Relaxed crystal structures

BiFeInTe4 (P4/nmm), relaxed in r2SCAN+rVV10:
{"group": "P4/nmm", "origin": 2, "cell": {"a": 4.387, "c": 22.702}, "sites": [["Bi", "2c", 0.25, 0.25, 0.2206], ["Fe", "2a", 0.75, 0.25, 0], ["In", "2c", 0.25, 0.25, 0.6428], ["Te", "2c", 0.25, 0.25, 0.0652], ["Te", "2c", 0.25, 0.25, 0.3486], ["Te", "2c", 0.25, 0.25, 0.5053], ["Te", "2c", 0.25, 0.25, 0.7932]]}

BiFeInTe4 (P3m1), relaxed in r2SCAN+rVV10:
{"group": "P3m1", "cell": {"a": 4.286, "c": 14.001}, "sites": [["Te", "1a", 0, 0, 0], ["Bi", "1b", "1/3", "2/3", 0.1251], ["Te", "1c", "2/3", "1/3", 0.2765], ["Fe", "1a", 0, 0, 0.3868], ["Te", "1b", "1/3", "2/3", 0.4777], ["In", "1b", "1/3", "2/3", 0.6734], ["Te", "1c", "2/3", "1/3", 0.7713]]}

BiFeInTe4 (P21/c), relaxed in r2SCAN+rVV10:
{"group": "P2_1/c", "cell": {"a": 14.567, "b": 8.795, "c": 7.542, "beta": 89.67}, "sites": [["Bi", "4e", 0.0121, 0.6248, 0.75], ["Te", "4e", 0.1282, 0.6199, 0.0878], ["Te", "4e", 0.1214, 0.1317, 0.0793], ["Fe", "4e", 0.308, 0.6315, 0.0859], ["In", "4e", 0.3169, 0.1191, 0.083], ["Te", "4e", 0.3777, 0.6414, 0.4059], ["Te", "4e", 0.3846, 0.1101, 0.4327]]}

BiFeInTe4 (Pc), relaxed in r2SCAN+rVV10:
{"group": "Pc", "cell": {"a": 27.783, "b": 4.251, "c": 7.668, "beta": 90.83}, "sites": [["Fe", "2a", 0, -0.0532, 0], ["Fe", "2a", 0.0064, 0.5008, 0.2501], ["Te", "2a", 0.0625, 0.0007, 0.2532], ["Te", "2a", 0.9427, 0.4338, 0.9968], ["Te", "2a", 0.1782, 0.2574, 0.0115], ["Bi", "2a", 0.2409, 0.2461, 0.3433], ["Te", "2a", 0.3146, 0.2531, 0.6754], ["Bi", "2a", 0.3898, 0.2492, 0.0061], ["Te", "2a", 0.4521, 0.2511, 0.339], ["Te", "2a", 0.5616, 0.2478, 0.671], ["In", "2a", 0.6147, 0.2517, 0.0019], ["Te", "2a", 0.6787, 0.2521, 0.3451], ["In", "2a", 0.7766, 0.2579, 0.3829], ["Te", "2a", 0.8249, 0.2407, 0.7124]]}

BiFeInTe4 (Pc), relaxed in r2SCAN+rVV10:
{"group": "Pc", "cell": {"a": 28.472, "b": 4.3, "c": 7.381, "beta": 90.82}, "sites": [["Bi", "2a", 0, 0.2491, 0], ["Bi", "2a", 0.147, 0.2499, 0.3387], ["Fe", "2a", 0.7346, 0.281, 0.7047], ["Fe", "2a", 0.7883, 0.2794, 0.9924], ["In", "2a", 0.3705, 0.2497, 0.3472], ["In", "2a", 0.5292, 0.2485, 0.0299], ["Te", "2a", 0.0729, 0.2509, 0.6694], ["Te", "2a", 0.2088, 0.2502, 0.0078], ["Te", "2a", 0.3179, 0.2503, 0.6787], ["Te", "2a", 0.4335, 0.2497, 0.0181], ["Te", "2a", 0.5776, 0.2517, 0.6979], ["Te", "2a", 0.6972, 0.2254, 0.0404], ["Te", "2a", 0.8257, 0.2263, 0.6566], ["Te", "2a", 0.9379, 0.2521, 0.3309]]}

BiMnInTe4 (P3m1), relaxed in r2SCAN+rVV10:
{"group": "P3m1", "cell": {"a": 4.374, "c": 28.203}, "sites": [["Bi", "1a", 0, 0, 0], ["Bi", "1b", "1/3", "2/3", 0.1454], ["Mn", "1a", 0, 0, 0.7884], ["Mn", "1c", "2/3", "1/3", 0.7286], ["In", "1a", 0, 0, 0.5246], ["In", "1b", "1/3", "2/3", 0.3651], ["Te", "1a", 0, 0, 0.2063], ["Te", "1a", 0, 0, 0.4278], ["Te", "1a", 0, 0, 0.6924], ["Te", "1b", "1/3", "2/3", 0.9389], ["Te", "1c", "2/3", "1/3", 0.0722], ["Te", "1c", "2/3", "1/3", 0.3134], ["Te", "1c", "2/3", "1/3", 0.5716], ["Te", "1c", "2/3", "1/3", 0.8244]]}

BiFeInTe4 (Pc), relaxed in r2SCAN+rVV10:
{"group": "Pc", "cell": {"a": 28.288, "b": 4.288, "c": 7.751, "beta": 90.02}, "sites": [["Fe", "2a", 0, -0.0545, 0], ["Fe", "2a", 0.0062, 0.4986, 0.2503], ["Te", "2a", 0.0607, -0.0015, 0.2502], ["Te", "2a", 0.9443, 0.4343, 0.0002], ["Te", "2a", 0.1776, 0.2596, 1.0034], ["In", "2a", 0.2244, 0.2414, 0.332], ["Te", "2a", 0.32, 0.25, 0.3169], ["Bi", "2a", 0.389, 0.2485, 0.6418], ["Te", "2a", 0.45, 0.25, 0.9729], ["Te", "2a", 0.555, 0.25, 0.3023], ["Bi", "2a", 0.616, 0.2514, 0.6326], ["Te", "2a", 0.6849, 0.2501, 0.9581], ["In", "2a", 0.7806, 0.2579, 0.9481], ["Te", "2a", 0.8273, 0.2411, 0.2765]]}

BiFeInTe4 (P-1), relaxed in r2SCAN+rVV10:
{"group": "P-1", "cell": {"a": 4.19, "b": 7.732, "c": 27.492, "alpha": 92.55, "beta": 90.1, "gamma": 90.54}, "sites": [["Bi", "2i", 0.0024, 0.0354, 0.1188], ["Bi", "2i", 0.4937, 0.536, 0.1185], ["Fe", "2i", 0.247, 0.6352, 0.502], ["Fe", "2i", 0.2908, 0.1193, 0.5035], ["In", "2i", 0.0109, 0.7823, 0.2688], ["In", "2i", 0.4868, 0.283, 0.2681], ["Te", "2i", 0.0018, 0.3138, 0.9452], ["Te", "2i", 0.0027, 0.6421, 0.8063], ["Te", "2i", 0.0197, 0.8889, 0.6798], ["Te", "2i", 0.1996, 0.8681, 0.4371], ["Te", "2i", 0.2526, 0.3656, 0.4412], ["Te", "2i", 0.484, 0.3905, 0.6791], ["Te", "2i", 0.4967, 0.8569, 0.1942], ["Te", "2i", 0.4996, 0.8144, 0.9449]]}

BiFeInTe4 (P-1), relaxed in r2SCAN+rVV10:
{"group": "P-1", "cell": {"a": 4.317, "b": 16.158, "c": 20.014, "alpha": 80.76, "beta": 89.95, "gamma": 89.86}, "sites": [["Bi", "2i", 0.2467, 0.1132, 0.4454], ["Bi", "2i", 0.2489, 0.2367, 0.1987], ["Bi", "2i", 0.2517, 0.855, 0.1814], ["Fe", "2i", 0.2596, 0.3674, 0.5309], ["Fe", "2i", 0.2639, 0.5169, 0.4656], ["Fe", "2i", 0.2804, 0.6266, 0.5396], ["In", "2i", 0.2462, 0.3154, 0.872], ["In", "2i", 0.2505, 0.5629, 0.864], ["In", "2i", 0.2504, 0.9707, 0.7614], ["Te", "2i", 0.2268, 0.3075, 0.4143], ["Te", "2i", 0.2315, 0.4803, 0.6143], ["Te", "2i", 0.2458, 0.7084, 0.4165], ["Te", "2i", 0.2474, 0.1473, 0.9312], ["Te", "2i", 0.2484, 0.1372, 0.7048], ["Te", "2i", 0.2494, 0.4204, 0.2294], ["Te", "2i", 0.2498, 0.0607, 0.1447], ["Te", "2i", 0.2496, 0.425, 0.9633], ["Te", "2i", 0.2512, 0.7206, 0.9087], ["Te", "2i", 0.2524, 0.8414, 0.6837], ["Te", "2i", 0.2535, 0.6657, 0.2227], ["Te", "2i", 0.253, 0.901, 0.4486]]}
